Relaxed structures from a DFT study of La in place of Hf paired with a vacancy of O at the 180° domain wall on (100) in polar orthorhombic (Pca21) Hf0.5Zr0.5O2

They can include metastable forms and reference structures, such as a clean host or a free molecule. Learned potentials proposed many of the starting structures, and made any amorphous part.

The defect with the wall at one place (Hf31LaO127Zr32, charge +1), relaxed in r2SCAN+rVV10:
191
Lattice="5.0629 5.039 0 -5.0629 5.039 0 -0.0854 -0.0874 41.9046" pbc="T T T"
Hf 0.097 4.94 0.177
Hf 0.097 9.979 0.177
O -2.84 5.786 0.592
O 2.224 5.786 0.591
O -1.24 3.435 1.263
O -1.239 8.474 1.262
O 1.277 3.598 1.371
O 1.277 8.637 1.371
O -0.487 0.805 1.932
O -0.487 5.844 1.931
Zr -2.431 4.911 2.453
Zr 2.632 4.911 2.453
Hf 0.056 2.574 2.783
Hf 0.057 7.613 2.782
O -3.116 6.661 3.233
O 1.948 6.661 3.232
O -1.183 3.948 3.86
O 3.88 3.948 3.86
O -3.735 3.937 3.995
O 1.328 3.937 3.995
O -0.608 1.574 4.52
O -0.608 6.613 4.52
Zr -2.468 2.563 5.056
Zr -2.468 7.602 5.056
Hf 0.063 4.903 5.394
Hf 0.063 9.942 5.394
O -3.157 5.878 5.881
O 1.905 5.878 5.881
O -1.197 3.534 6.46
O -1.197 8.573 6.46
O 1.319 3.534 6.618
O 1.319 8.573 6.618
O -0.622 0.864 7.141
O -0.622 5.902 7.141
Zr -2.475 4.913 7.672
Zr 2.587 4.913 7.672
Hf 0.051 2.571 8.007
Hf 0.051 7.609 8.007
O -3.171 6.634 8.509
O 1.892 6.634 8.509
O -1.207 3.936 9.076
O 3.856 3.936 9.076
O -3.754 3.943 9.234
O 1.308 3.943 9.234
O -0.629 1.572 9.767
O -0.629 6.611 9.767
Zr -2.487 2.56 10.286
Zr -2.488 7.599 10.286
Hf 0.044 4.902 10.623
Hf 0.044 9.94 10.623
O -3.173 5.872 11.128
O 1.89 5.872 11.128
O -1.217 3.539 11.697
O -1.217 8.578 11.697
O 1.298 3.524 11.842
O 1.298 8.563 11.842
O -0.623 0.851 12.407
O -0.623 5.89 12.407
Zr -2.496 4.909 12.898
Zr 2.567 4.909 12.898
Hf 0.04 2.574 13.235
Hf 0.039 7.614 13.236
O -3.151 6.663 13.724
O 1.911 6.663 13.724
O -1.235 3.915 14.323
O 3.827 3.915 14.323
O -3.784 3.969 14.429
O 1.279 3.969 14.429
O -0.541 1.618 15.079
O -0.541 6.657 15.08
Zr -2.515 2.554 15.502
Zr 2.548 2.553 15.503
Hf 0.054 4.884 15.831
Hf 0.053 9.923 15.832
O -2.892 5.735 16.234
O 2.172 5.734 16.232
O 1.185 3.326 16.994
O -1.333 3.658 16.991
O 1.185 8.365 16.993
O -1.333 8.694 16.993
O 0.165 0.721 17.721
O 0.17 5.758 17.722
Zr -2.733 4.897 18.108
Zr 2.328 4.899 18.108
Hf -0.171 2.565 18.434
Hf -0.17 7.6 18.433
O -2.14 6.691 18.875
O 2.921 6.697 18.87
O -3.966 3.968 19.544
O 1.096 3.972 19.547
O -1.42 3.936 19.674
O 3.64 3.926 19.671
O 0.465 1.608 20.231
O 0.461 6.651 20.239
Zr 2.35 2.572 20.701
Zr 2.354 7.608 20.704
Hf -0.168 4.911 21.048
Hf 4.894 4.898 21.033
O 3.035 5.869 21.546
O -2.021 5.891 21.569
O 1.092 3.552 22.129
O 1.088 8.582 22.129
O -1.43 3.534 22.28
O -1.421 8.562 22.308
O 0.516 0.867 22.819
O 0.499 5.908 22.878
Zr -2.713 4.917 23.306
Zr 2.373 4.926 23.326
Hf -0.152 2.567 23.631
Hf -0.173 7.631 23.69
O 3.089 6.622 24.198
O -1.974 6.601 24.296
O -3.99 3.94 24.712
O 1.094 3.931 24.723
O -1.448 3.94 24.847
O 3.619 3.959 24.904
O 0.544 1.644 25.469
O 0.537 6.625 25.629
Zr -2.67 2.568 25.971
Zr 2.385 2.613 25.991
Hf -0.245 4.839 26.15
Hf 4.879 4.973 26.281
O 3.028 5.938 26.872
O -1.758 6.023 26.985
O 1.169 8.75 27.264
O 1.079 3.909 27.447
O -1.432 8.649 27.446
O -1.397 3.555 27.492
O 0.477 0.951 28.043
Zr 2.589 4.832 28.733
Zr -2.764 4.899 28.658
La -0.101 7.35 28.819
Hf -0.162 2.643 28.988
O 2.931 6.711 29.392
O -2.278 6.656 29.49
O 1.124 4.025 30.002
O -3.918 4.03 30.108
O 3.682 3.917 30.202
O -1.383 3.997 30.154
O 0.367 1.663 30.743
O 0.583 6.565 30.827
Zr -2.669 2.587 31.31
Zr 2.352 2.551 31.311
Hf 4.926 4.911 31.64
Hf -0.144 4.9 31.669
O -1.998 5.883 32.098
O 3.06 5.876 32.088
O 1.108 3.534 32.677
O 1.115 8.562 32.694
O -1.409 3.539 32.835
O -1.401 8.583 32.821
O 0.548 0.877 33.342
O 0.509 5.881 33.402
Zr -2.674 4.911 33.934
Zr 2.39 4.915 33.921
Hf -0.145 2.567 34.264
Hf -0.148 7.609 34.256
O -1.996 6.645 34.721
O 3.076 6.64 34.721
O -3.95 3.943 35.301
O 1.116 3.935 35.298
O 3.662 3.945 35.449
O -1.401 3.942 35.453
O 0.529 1.568 35.981
O 0.528 6.619 35.995
Zr -2.677 2.566 36.541
Zr 2.389 2.569 36.538
Hf -0.14 4.909 36.876
Hf 4.921 4.904 36.877
O -1.995 5.87 37.341
O 3.068 5.87 37.342
O 1.117 3.543 37.92
O 1.118 8.582 37.924
O -1.403 8.561 38.049
O -1.403 3.523 38.05
O 0.494 0.842 38.637
O 0.493 5.879 38.641
Zr -2.65 4.906 39.148
Zr 2.412 4.905 39.149
Hf -0.171 2.574 39.481
Hf -0.17 7.612 39.482
O -2.129 6.713 39.925
O 2.934 6.712 39.924
O -3.869 3.854 40.548
O 1.194 3.853 40.548
O -1.325 4.068 40.646
O 3.738 4.068 40.645
O 0.161 1.662 41.285
O 0.162 6.701 41.286
Zr -2.656 2.524 41.757
Zr 2.406 2.524 41.757

The defect with the wall at one place (Hf31LaO127Zr32, charge +1), relaxed in r2SCAN+rVV10:
191
Lattice="5.0629 5.039 0 -5.0629 5.039 0 -0.0854 -0.0874 41.9046" pbc="T T T"
Hf -4.95 4.934 0.12
Hf 0.112 4.934 0.119
O -2.807 5.78 0.568
O 2.251 5.782 0.569
O -1.228 3.422 1.237
O -1.227 8.461 1.236
O 1.29 3.593 1.345
O 1.29 8.632 1.347
O -0.462 0.794 1.908
O -0.461 5.83 1.911
Zr -2.409 4.905 2.394
Zr 2.652 4.904 2.393
Hf 0.073 2.57 2.727
Hf 0.073 7.605 2.725
O -3.096 6.654 3.213
O 1.967 6.651 3.218
O -1.162 3.939 3.831
O 3.9 3.935 3.827
O -3.714 3.932 3.972
O 1.346 3.942 3.973
O -0.59 1.564 4.499
O -0.587 6.608 4.508
Zr -2.446 2.557 4.996
Zr -2.449 7.594 4.999
Hf 0.083 4.899 5.348
Hf 0.083 9.925 5.333
O -3.14 5.869 5.864
O 1.916 5.891 5.887
O -1.177 3.542 6.421
O -1.174 8.572 6.42
O 1.344 3.521 6.58
O 1.335 8.55 6.609
O -0.611 0.861 7.112
O -0.595 5.902 7.172
Zr -2.461 4.915 7.626
Zr 2.626 4.905 7.605
Hf 0.065 2.555 7.93
Hf 0.087 7.618 7.989
O -3.182 6.607 8.505
O 1.882 6.586 8.602
O -1.179 3.92 9.021
O 3.905 3.928 9.008
O 1.363 3.928 9.146
O -3.705 3.947 9.205
O -0.635 1.631 9.766
O -0.625 6.613 9.927
Zr -2.471 2.602 10.291
Zr -2.48 7.597 10.27
Hf 0.16 4.83 10.448
Hf -4.964 4.963 10.581
O -3.116 5.93 11.175
O 1.667 6.015 11.288
O -1.254 8.742 11.562
O -1.164 3.902 11.745
O 1.347 8.64 11.748
O 1.312 3.546 11.792
O -0.567 0.945 12.341
Zr -2.675 4.824 13.034
Zr 2.678 4.891 12.957
La 0.015 7.341 13.119
Hf 0.076 2.634 13.288
O -3.02 6.702 13.693
O 2.19 6.647 13.792
O -1.209 4.016 14.301
O 3.833 4.022 14.407
O -3.767 3.909 14.504
O 1.297 3.989 14.455
O -0.454 1.655 15.042
O -0.672 6.556 15.126
Zr -2.437 2.544 15.611
Zr 2.582 2.581 15.611
Hf 0.051 9.943 15.94
Hf 0.058 4.893 15.968
O -3.148 5.871 16.39
O 1.909 5.878 16.399
O -1.194 3.529 16.977
O -1.201 8.556 16.994
O 1.323 3.535 17.139
O 1.316 8.579 17.125
O -0.638 0.872 17.639
O -0.598 5.876 17.7
Zr -2.475 4.911 18.222
Zr 2.589 4.906 18.236
Hf 0.057 2.56 18.563
Hf 0.061 7.602 18.556
O -3.168 6.631 19.024
O 1.904 6.637 19.024
O -1.201 3.931 19.598
O 3.865 3.939 19.6
O -3.747 3.935 19.757
O 1.315 3.932 19.761
O -0.625 1.559 20.271
O -0.624 6.61 20.285
Zr -2.477 2.562 20.843
Zr -2.474 7.599 20.846
Hf -5.007 4.902 21.175
Hf 0.054 4.906 21.173
O -3.166 5.874 21.646
O 1.897 5.874 21.645
O -1.201 3.535 22.217
O -1.202 8.574 22.22
O 1.313 3.534 22.379
O 1.314 8.572 22.378
O -0.624 0.867 22.902
O -0.623 5.903 22.905
Zr -2.479 4.91 23.458
Zr 2.583 4.911 23.457
Hf 0.055 2.568 23.79
Hf 0.055 7.607 23.791
O -3.161 6.641 24.265
O 1.902 6.641 24.265
O -1.204 3.936 24.838
O 3.859 3.937 24.839
O -3.753 3.943 24.989
O 1.31 3.943 24.989
O -0.61 1.579 25.544
O -0.61 6.618 25.544
Zr -2.48 2.566 26.07
Zr -2.48 7.605 26.07
Hf -5.005 4.903 26.404
Hf 0.058 4.902 26.404
O -3.132 5.848 26.863
O 1.93 5.848 26.863
O -1.216 3.557 27.463
O -1.216 8.596 27.463
O 1.298 3.51 27.577
O 1.298 8.549 27.577
O -0.52 0.82 28.218
O -0.52 5.859 28.218
Zr -2.494 4.919 28.674
Zr 2.569 4.919 28.674
Hf 0.081 2.588 29
Hf 0.081 7.627 29
O -2.873 6.777 29.374
O 2.19 6.777 29.374
O -1.309 3.813 30.13
O 3.753 3.813 30.13
O -3.856 4.144 30.141
O 1.207 4.144 30.141
O 0.188 1.71 30.864
O 0.188 6.749 30.864
Zr -2.704 2.571 31.278
Zr 2.359 2.571 31.278
Hf -0.146 4.906 31.601
Hf 4.917 4.906 31.601
O -2.117 5.81 32.006
O 2.946 5.81 32.006
O 1.123 3.495 32.696
O 1.123 8.534 32.696
O -1.395 3.541 32.807
O -1.395 8.58 32.807
O 0.486 0.817 33.373
O 0.486 5.856 33.373
Zr -2.683 4.897 33.87
Zr 2.38 4.897 33.87
Hf -0.143 2.562 34.206
Hf -0.143 7.601 34.206
O -2.008 6.639 34.678
O 3.055 6.639 34.679
O -3.944 3.93 35.286
O 1.119 3.93 35.286
O -1.398 3.934 35.425
O 3.665 3.934 35.425
O 0.525 1.571 35.975
O 0.525 6.61 35.975
Zr -2.671 2.553 36.479
Zr 2.392 2.553 36.479
Hf -0.131 4.889 36.821
Hf -0.131 9.929 36.821
O -1.988 5.858 37.316
O 3.075 5.858 37.316
O 1.129 3.531 37.901
O 1.129 8.57 37.901
O -1.393 3.506 38.022
O -1.393 8.545 38.021
O 0.505 0.824 38.619
O 0.505 5.863 38.62
Zr -2.639 4.895 39.087
Zr 2.425 4.895 39.087
Hf -0.152 2.563 39.425
Hf -0.152 7.602 39.425
O -2.107 6.697 39.902
O 2.957 6.696 39.904
O -3.856 3.85 40.522
O 1.206 3.851 40.522
O -1.314 4.054 40.62
O 3.749 4.055 40.62
O 0.197 1.658 41.26
O 0.192 6.697 41.261
Zr -2.643 2.521 41.696
Zr 2.421 2.52 41.696

The defect with the wall at one place (Hf31LaO127Zr32, charge +1), relaxed in r2SCAN+rVV10:
191
Lattice="5.0629 5.039 0 -5.0629 5.039 0 -0.0854 -0.0874 41.9046" pbc="T T T"
Hf -4.963 4.94 0.16
Hf 0.1 4.94 0.16
O -2.831 5.786 0.586
O 2.232 5.786 0.586
O -1.238 3.432 1.256
O -1.239 8.471 1.256
O 1.278 3.599 1.364
O 1.278 8.638 1.364
O -0.481 0.803 1.926
O -0.481 5.842 1.926
Zr -2.427 4.911 2.435
Zr 2.636 4.911 2.435
Hf 0.059 2.575 2.766
Hf 0.059 7.614 2.766
O -3.112 6.661 3.228
O 1.952 6.661 3.228
O -1.179 3.947 3.853
O 3.884 3.947 3.853
O -3.731 3.939 3.989
O 1.332 3.939 3.989
O -0.604 1.575 4.516
O -0.603 6.614 4.516
Zr -2.464 2.563 5.038
Zr -2.464 7.602 5.038
Hf 0.066 4.902 5.378
Hf 0.066 9.941 5.378
O -3.154 5.879 5.878
O 1.909 5.879 5.878
O -1.194 3.536 6.453
O -1.194 8.575 6.454
O 1.323 3.533 6.611
O 1.323 8.572 6.611
O -0.617 0.863 7.138
O -0.617 5.902 7.138
Zr -2.472 4.915 7.655
Zr 2.591 4.915 7.655
Hf 0.054 2.572 7.991
Hf 0.054 7.612 7.992
O -3.167 6.635 8.506
O 1.896 6.635 8.506
O -1.204 3.936 9.07
O 3.859 3.936 9.072
O -3.751 3.947 9.227
O 1.312 3.947 9.227
O -0.625 1.575 9.765
O -0.625 6.614 9.765
Zr -2.484 2.562 10.268
Zr -2.484 7.6 10.269
Hf 0.047 4.902 10.606
Hf 0.048 9.942 10.608
O -3.169 5.874 11.125
O 1.893 5.875 11.124
O -1.214 3.542 11.692
O -1.214 8.581 11.693
O 1.301 3.525 11.835
O 1.302 8.564 11.836
O -0.619 0.853 12.406
O -0.617 5.892 12.405
Zr -2.49 4.912 12.883
Zr 2.569 4.914 12.88
Hf 0.042 2.579 13.223
Hf 0.044 7.615 13.219
O -3.146 6.668 13.72
O 1.917 6.669 13.719
O -1.23 3.919 14.32
O 3.831 3.918 14.321
O -3.779 3.976 14.422
O 1.28 3.978 14.42
O -0.535 1.618 15.081
O -0.533 6.66 15.079
Zr -2.51 2.555 15.488
Zr 2.551 2.56 15.482
Hf 0.062 4.894 15.828
Hf 0.048 9.912 15.812
O 2.18 5.729 16.223
O -2.889 5.75 16.234
O 1.189 3.321 16.976
O -1.328 3.673 16.977
O 1.186 8.362 16.981
O -1.323 8.672 17.003
O 0.176 0.711 17.719
O 0.196 5.771 17.758
Zr -2.762 4.901 18.085
Zr 2.335 4.904 18.1
Hf -0.166 2.553 18.393
Hf -0.17 7.619 18.457
O 2.933 6.685 18.865
O -2.107 6.653 18.975
O -3.99 3.966 19.51
O 1.096 3.954 19.51
O -1.449 3.921 19.596
O 3.621 3.94 19.651
O 0.47 1.681 20.251
O 0.479 6.649 20.402
Zr 2.357 2.619 20.742
Zr 2.373 7.61 20.724
Hf -0.261 4.835 20.901
Hf 4.866 4.964 21.036
O 2.993 5.924 21.596
O -1.814 6.008 21.703
O 1.154 8.738 22.031
O -1.411 3.557 22.245
O 3.615 3.606 22.194
O 1.06 3.904 22.21
O 0.441 0.933 22.807
Zr -2.782 4.894 23.41
Zr 2.576 4.83 23.483
La -0.115 7.345 23.57
Hf -0.175 2.641 23.739
O 2.912 6.71 24.134
O -2.299 6.658 24.23
O 1.112 4.025 24.757
O -3.933 4.025 24.862
O -1.396 3.993 24.905
O 3.668 3.913 24.953
O 0.353 1.662 25.495
O 0.569 6.563 25.577
Zr 2.338 2.549 26.06
Zr -2.682 2.584 26.06
Hf -0.155 4.896 26.419
Hf 4.913 4.908 26.391
O -2.009 5.881 26.845
O 3.047 5.874 26.838
O 1.097 3.53 27.429
O 1.104 8.559 27.445
O -1.421 3.538 27.589
O -1.413 8.583 27.575
O 0.54 0.874 28.09
O 0.501 5.878 28.149
Zr -2.686 4.909 28.686
Zr 2.379 4.914 28.673
Hf -0.153 2.564 29.013
Hf -0.156 7.606 29.006
O -2 6.639 29.474
O 3.072 6.634 29.474
O 1.106 3.934 30.049
O -3.96 3.942 30.051
O -1.411 3.934 30.212
O 3.652 3.937 30.208
O 0.531 1.562 30.72
O 0.53 6.612 30.734
Zr -2.683 2.562 31.297
Zr 2.382 2.564 31.294
Hf -0.148 4.909 31.624
Hf 4.913 4.904 31.626
O -1.988 5.878 32.097
O 3.075 5.878 32.099
O 1.107 3.537 32.667
O 1.108 8.576 32.671
O -1.407 3.537 32.832
O -1.407 8.575 32.831
O 0.536 0.871 33.347
O 0.535 5.907 33.351
Zr -2.675 4.913 33.909
Zr 2.387 4.912 33.91
Hf -0.146 2.569 34.241
Hf -0.146 7.608 34.242
O -1.985 6.637 34.72
O 3.077 6.636 34.72
O -3.95 3.937 35.289
O 1.113 3.937 35.289
O -1.402 3.943 35.448
O 3.661 3.943 35.448
O 0.534 1.57 35.979
O 0.534 6.609 35.98
Zr -2.673 2.565 36.522
Zr 2.389 2.564 36.522
Hf -0.139 4.904 36.859
Hf 4.924 4.904 36.859
O -1.989 5.872 37.339
O 3.074 5.872 37.339
O 1.119 3.543 37.914
O 1.12 8.582 37.914
O -1.401 3.521 38.044
O -1.402 8.559 38.044
O 0.499 0.84 38.633
O 0.499 5.879 38.633
Zr -2.648 4.905 39.131
Zr 2.415 4.905 39.13
Hf -0.166 2.573 39.465
Hf -0.166 7.612 39.465
O -2.121 6.709 39.921
O 2.942 6.709 39.921
O -3.867 3.855 40.54
O 1.196 3.855 40.54
O -1.323 4.066 40.64
O 3.74 4.066 40.64
O 0.174 1.663 41.279
O 0.174 6.702 41.279
Zr -2.655 2.525 41.739
Zr 2.408 2.525 41.739

The defect with the wall at one place (Hf31LaO127Zr32, charge +1), relaxed in r2SCAN+rVV10:
191
Lattice="5.0629 5.039 0 -5.0629 5.039 0 -0.0854 -0.0874 41.9046" pbc="T T T"
Hf -4.962 4.939 0.161
Hf 0.101 4.939 0.161
O -2.83 5.786 0.586
O 2.233 5.786 0.586
O -1.237 3.433 1.257
O -1.237 8.472 1.257
O 1.28 3.599 1.364
O 1.28 8.638 1.365
O -0.479 0.804 1.926
O -0.479 5.843 1.926
Zr -2.425 4.912 2.436
Zr 2.638 4.912 2.436
Hf 0.062 2.575 2.767
Hf 0.062 7.614 2.767
O -3.109 6.662 3.229
O 1.954 6.662 3.229
O -1.176 3.949 3.853
O 3.887 3.949 3.853
O -3.728 3.94 3.99
O 1.335 3.94 3.99
O -0.601 1.577 4.516
O -0.601 6.616 4.516
Zr -2.46 2.565 5.04
Zr -2.46 7.604 5.04
Hf 0.07 4.904 5.379
Hf 0.07 9.943 5.379
O -3.152 5.882 5.88
O 1.911 5.882 5.88
O -1.19 3.539 6.454
O -1.19 8.578 6.454
O 1.327 3.537 6.614
O 1.327 8.576 6.615
O -0.615 0.867 7.137
O -0.615 5.906 7.138
Zr -2.467 4.919 7.657
Zr 2.596 4.919 7.658
Hf 0.059 2.575 7.993
Hf 0.059 7.614 7.993
O -3.165 6.637 8.51
O 1.898 6.637 8.51
O -1.198 3.94 9.071
O 3.865 3.94 9.072
O -3.745 3.948 9.235
O 1.318 3.948 9.235
O -0.626 1.576 9.761
O -0.626 6.615 9.761
Zr -2.478 2.566 10.273
Zr -2.478 7.604 10.274
Hf 0.05 4.907 10.609
Hf 0.05 9.947 10.61
O -3.174 5.886 11.134
O 1.888 5.886 11.133
O -1.208 3.548 11.692
O -1.208 8.587 11.693
O 1.308 3.534 11.851
O 1.308 8.573 11.852
O -0.63 0.869 12.39
O -0.628 5.908 12.391
Zr -2.487 4.922 12.889
Zr 2.573 4.924 12.886
Hf 0.043 2.581 13.229
Hf 0.046 7.617 13.225
O -3.17 6.65 13.751
O 1.889 6.65 13.75
O -1.216 3.94 14.314
O 3.846 3.938 14.314
O -3.765 3.963 14.46
O 1.295 3.965 14.459
O -0.622 1.588 15.035
O -0.621 6.629 15.04
Zr -2.492 2.573 15.504
Zr 2.572 2.578 15.499
Hf 0.046 4.91 15.848
Hf 0.033 9.931 15.838
O -3.167 5.87 16.35
O 1.92 5.851 16.344
O -1.23 3.579 16.932
O 1.294 3.507 17.032
O 1.271 8.538 17.039
O -1.222 8.595 16.95
O -0.543 0.816 17.72
O -0.53 5.866 17.766
Zr -2.541 4.948 18.098
Zr 2.554 4.928 18.108
Hf 0.076 2.585 18.41
Hf 0.083 7.648 18.482
O -2.904 6.781 18.897
O 2.127 6.779 18.854
O -1.36 3.806 19.546
O 3.725 3.784 19.616
O -3.902 4.188 19.569
O 1.179 4.157 19.565
O 0.165 1.83 20.379
O 0.309 6.721 20.587
Zr 2.279 2.64 20.775
Zr 2.346 7.61 20.752
Hf -0.262 4.819 20.911
Hf 4.877 4.972 21.046
O 2.918 5.887 21.558
O -1.998 5.951 21.568
O 1.158 8.72 22.06
O 3.616 3.61 22.183
O 1.058 3.856 22.228
O -1.409 3.602 22.276
O 0.386 0.89 22.842
Zr -2.798 4.888 23.414
Zr 2.576 4.82 23.48
La -0.112 7.338 23.552
Hf -0.185 2.634 23.745
O 2.898 6.708 24.119
O -2.307 6.668 24.187
O 1.106 4.024 24.756
O -3.94 4.012 24.864
O -1.405 3.978 24.917
O 3.665 3.906 24.952
O 0.357 1.655 25.498
O 0.558 6.557 25.573
Zr 2.337 2.545 26.051
Zr -2.693 2.575 26.06
Hf -0.158 4.888 26.416
Hf 4.91 4.9 26.39
O -2.018 5.876 26.833
O 3.044 5.866 26.832
O 1.097 3.521 27.424
O 1.1 8.551 27.445
O -1.424 3.534 27.59
O -1.416 8.575 27.572
O 0.533 0.865 28.091
O 0.497 5.871 28.146
Zr -2.69 4.904 28.683
Zr 2.375 4.906 28.67
Hf -0.157 2.557 29.01
Hf -0.16 7.599 29.005
O -2.003 6.633 29.47
O 3.068 6.627 29.471
O -3.963 3.936 30.049
O 1.103 3.928 30.045
O -1.414 3.927 30.212
O 3.649 3.93 30.206
O 0.528 1.556 30.719
O 0.527 6.606 30.732
Zr -2.686 2.556 31.295
Zr 2.378 2.559 31.292
Hf -0.151 4.903 31.622
Hf 4.91 4.899 31.624
O -1.991 5.873 32.095
O 3.072 5.873 32.096
O 1.105 3.532 32.665
O 1.106 8.571 32.669
O -1.41 3.532 32.831
O -1.41 8.57 32.83
O 0.533 0.866 33.345
O 0.532 5.902 33.349
Zr -2.678 4.908 33.908
Zr 2.384 4.908 33.909
Hf -0.148 2.564 34.24
Hf -0.148 7.603 34.241
O -1.988 6.633 34.719
O 3.075 6.632 34.719
O -3.953 3.933 35.288
O 1.11 3.932 35.287
O -1.405 3.939 35.447
O 3.658 3.939 35.447
O 0.532 1.566 35.977
O 0.533 6.605 35.978
Zr -2.675 2.562 36.521
Zr 2.387 2.561 36.521
Hf -0.141 4.901 36.858
Hf 4.922 4.901 36.858
O -1.99 5.869 37.338
O 3.073 5.869 37.338
O 1.118 3.54 37.913
O 1.118 8.579 37.913
O -1.403 3.518 38.043
O -1.403 8.557 38.043
O 0.498 0.838 38.631
O 0.498 5.877 38.632
Zr -2.648 4.903 39.13
Zr 2.415 4.903 39.13
Hf -0.166 2.57 39.465
Hf -0.166 7.609 39.464
O -2.122 6.707 39.921
O 2.941 6.707 39.921
O -3.867 3.854 40.54
O 1.196 3.854 40.54
O -1.323 4.065 40.64
O 3.74 4.065 40.64
O 0.174 1.662 41.278
O 0.174 6.701 41.278
Zr -2.654 2.525 41.739
Zr 2.409 2.525 41.739

The defect with the wall at one place (Hf31LaO127Zr32, charge +1), relaxed in r2SCAN+rVV10:
191
Lattice="5.0629 5.039 0 -5.0629 5.039 0 -0.0854 -0.0874 41.9046" pbc="T T T"
Hf -4.951 4.942 0.16
Hf 0.112 4.942 0.16
O -2.819 5.784 0.586
O 2.243 5.783 0.586
O -1.231 3.427 1.256
O -1.231 8.466 1.256
O 1.285 3.598 1.365
O 1.285 8.637 1.365
O -0.474 0.799 1.925
O -0.474 5.838 1.925
Zr -2.42 4.906 2.434
Zr 2.643 4.906 2.434
Hf 0.064 2.571 2.764
Hf 0.064 7.61 2.764
O -3.109 6.654 3.226
O 1.955 6.654 3.226
O -1.176 3.939 3.852
O 3.887 3.939 3.852
O -3.727 3.93 3.989
O 1.335 3.931 3.989
O -0.603 1.566 4.513
O -0.603 6.605 4.513
Zr -2.463 2.551 5.036
Zr -2.463 7.59 5.036
Hf 0.066 4.892 5.376
Hf 0.066 9.931 5.376
O -3.157 5.869 5.877
O 1.906 5.869 5.877
O -1.196 8.563 6.45
O -1.196 3.524 6.45
O 1.32 3.522 6.612
O 1.32 8.561 6.612
O -0.625 0.851 7.132
O -0.625 5.89 7.132
Zr -2.476 4.901 7.653
Zr 2.587 4.901 7.653
Hf 0.048 2.558 7.987
Hf 0.048 7.597 7.987
O -3.181 6.615 8.505
O 1.882 6.615 8.506
O -1.212 3.918 9.066
O 3.851 3.918 9.065
O -3.758 3.925 9.232
O 1.305 3.926 9.233
O -0.644 1.553 9.751
O -0.644 6.591 9.751
Zr -2.494 2.54 10.268
Zr -2.494 7.579 10.268
Hf 0.031 4.885 10.602
Hf 0.032 9.924 10.602
O -3.198 5.864 11.13
O 1.863 5.866 11.131
O -1.228 3.523 11.684
O -1.227 8.561 11.682
O 1.288 3.512 11.853
O 1.288 8.549 11.853
O -0.663 0.847 12.372
O -0.662 5.883 12.374
Zr -2.509 4.894 12.883
Zr 2.553 4.894 12.883
Hf 0.014 2.552 13.219
Hf 0.017 7.587 13.217
O -3.217 6.608 13.749
O 1.847 6.604 13.758
O -1.243 3.907 14.305
O 3.819 3.903 14.297
O -3.79 3.921 14.469
O 1.272 3.929 14.475
O -0.678 1.54 14.997
O -0.674 6.582 15.003
Zr -2.525 2.535 15.499
Zr 2.535 2.531 15.495
Hf 0.003 4.879 15.844
Hf 0.003 9.908 15.827
O -3.227 5.849 16.366
O 1.831 5.869 16.399
O -1.256 3.522 16.92
O -1.256 8.558 16.906
O 1.258 3.492 17.076
O 1.254 8.519 17.088
O -0.689 0.841 17.628
O -0.681 5.877 17.669
Zr -2.546 4.898 18.114
Zr 2.544 4.869 18.104
Hf -0.01 2.537 18.441
Hf 0.002 7.593 18.476
O -3.267 6.596 18.993
O 1.796 6.552 19.106
O -1.265 3.893 19.538
O 3.821 3.885 19.494
O -3.788 3.932 19.637
O 1.28 3.918 19.64
O -0.732 1.611 20.33
O -0.649 6.612 20.45
Zr -2.581 2.577 20.747
Zr 2.513 2.54 20.778
Hf 0.08 4.795 20.969
Hf -4.997 4.934 21.051
O -3.121 5.847 21.557
O 1.611 5.942 21.861
O 3.703 3.757 22.054
O 1.269 8.558 22.144
O 1.177 3.391 22.239
O -1.262 3.944 22.294
O -0.214 0.742 22.964
Zr -2.798 4.89 23.465
Zr 2.666 4.886 23.456
La 0.003 7.326 23.593
Hf -0.162 2.646 23.752
O -2.268 6.687 24.081
O 2.82 6.83 24.113
O 1.148 4.131 24.724
O -1.36 3.99 24.936
O -3.914 4.06 24.909
O 3.695 3.907 24.982
O 0.439 1.69 25.471
O 0.562 6.636 25.651
Zr 2.384 2.59 26.027
Zr -2.659 2.611 26.085
Hf -0.112 4.922 26.414
Hf 4.937 4.928 26.403
O -1.988 5.916 26.811
O 3.09 5.906 26.83
O 1.147 3.55 27.409
O 1.137 8.593 27.468
O -1.381 3.581 27.6
O -1.377 8.614 27.588
O 0.567 0.905 28.09
O 0.533 5.89 28.168
Zr -2.655 4.942 28.685
Zr 2.411 4.934 28.678
Hf -0.121 2.591 29.013
Hf -0.121 7.628 29.011
O -1.968 6.667 29.471
O 3.104 6.659 29.471
O 1.141 3.954 30.048
O -3.925 3.97 30.056
O -1.379 3.958 30.217
O 3.684 3.958 30.215
O 0.56 1.586 30.723
O 0.561 6.638 30.742
Zr -2.65 2.585 31.298
Zr 2.413 2.585 31.297
Hf -0.118 4.931 31.626
Hf 4.945 4.927 31.628
O -1.959 5.898 32.099
O 3.104 5.899 32.1
O 1.136 3.557 32.667
O 1.138 8.594 32.674
O -1.378 3.557 32.835
O -1.378 8.595 32.835
O 0.565 0.89 33.35
O 0.562 5.924 33.356
Zr -2.648 4.928 33.912
Zr 2.413 4.929 33.911
Hf -0.12 2.586 34.243
Hf -0.12 7.625 34.244
O -1.96 6.653 34.722
O 3.103 6.652 34.722
O -3.925 3.952 35.292
O 1.137 3.951 35.29
O -1.378 3.957 35.45
O 3.684 3.957 35.45
O 0.557 1.583 35.981
O 0.557 6.623 35.983
Zr -2.651 2.577 36.523
Zr 2.412 2.576 36.523
Hf -0.117 4.917 36.861
Hf -0.117 9.956 36.861
O -1.968 5.882 37.342
O 3.095 5.882 37.342
O 1.138 3.552 37.914
O 1.139 8.591 37.915
O -1.382 3.53 38.045
O -1.382 8.569 38.045
O 0.52 0.849 38.634
O 0.519 5.887 38.635
Zr -2.63 4.91 39.132
Zr 2.433 4.91 39.132
Hf -0.149 2.579 39.465
Hf -0.15 7.618 39.465
O -2.101 6.713 39.924
O 2.962 6.713 39.924
O -3.852 3.86 40.539
O 1.211 3.86 40.539
O -1.309 4.069 40.641
O 3.754 4.069 40.641
O 0.197 1.666 41.278
O 0.197 6.705 41.278
Zr -2.647 2.524 41.739
Zr 2.416 2.524 41.739
